Relaxed surfaces of NiPd2 (P-3m1)

Miller indices refer to the conventional cell with roughly a = 2.7 Å, c = 6.5 Å. A slab's termination, or an adsorbate's site, needn't be the most stable one. Unless it was free, the lattice is the bulk crystal's, which may come from another functional.

A (0001) slab (2 Ni and 4 Pd atoms), relaxed in r2SCAN:
6
Lattice="2.7312 0 0 -1.3656 2.3653 0 0 0 24.775" pbc="T T F"
Pd 1.366 0.788 7.167
Ni 0 0 9.183
Pd 0 1.577 11.215
Pd 1.366 0.788 13.56
Ni 0 0 15.592
Pd 0 1.577 17.607

A (01-11) slab (10 Ni and 20 Pd atoms), relaxed in r2SCAN:
30
Lattice="2.7312 0 0 0 13.6851 0 0 0 23.2293" pbc="T T F"
Pd 1.366 2.15 7.187
Pd 0 4.648 7.155
Pd 0 8.993 7.187
Pd 1.366 11.49 7.155
Ni 1.366 6.837 7.286
Ni 0 13.679 7.286
Ni 1.366 0.831 9.413
Pd 0 2.997 9.414
Pd 1.366 5.47 9.386
Ni 0 7.674 9.413
Pd 1.366 9.839 9.414
Pd 0 12.313 9.386
Ni 0 1.635 11.615
Pd 1.366 3.813 11.638
Pd 0 6.3 11.591
Ni 1.366 8.478 11.615
Pd 0 10.656 11.638
Pd 1.366 13.142 11.591
Pd 0 0.274 13.815
Ni 1.366 2.439 13.817
Pd 0 4.643 13.844
Pd 1.366 7.116 13.815
Ni 0 9.282 13.817
Pd 1.366 11.486 13.844
Ni 0 3.276 15.943
Ni 1.366 10.119 15.943
Pd 1.366 1.12 16.043
Pd 0 7.963 16.043
Pd 1.366 5.466 16.074
Pd 0 12.308 16.074
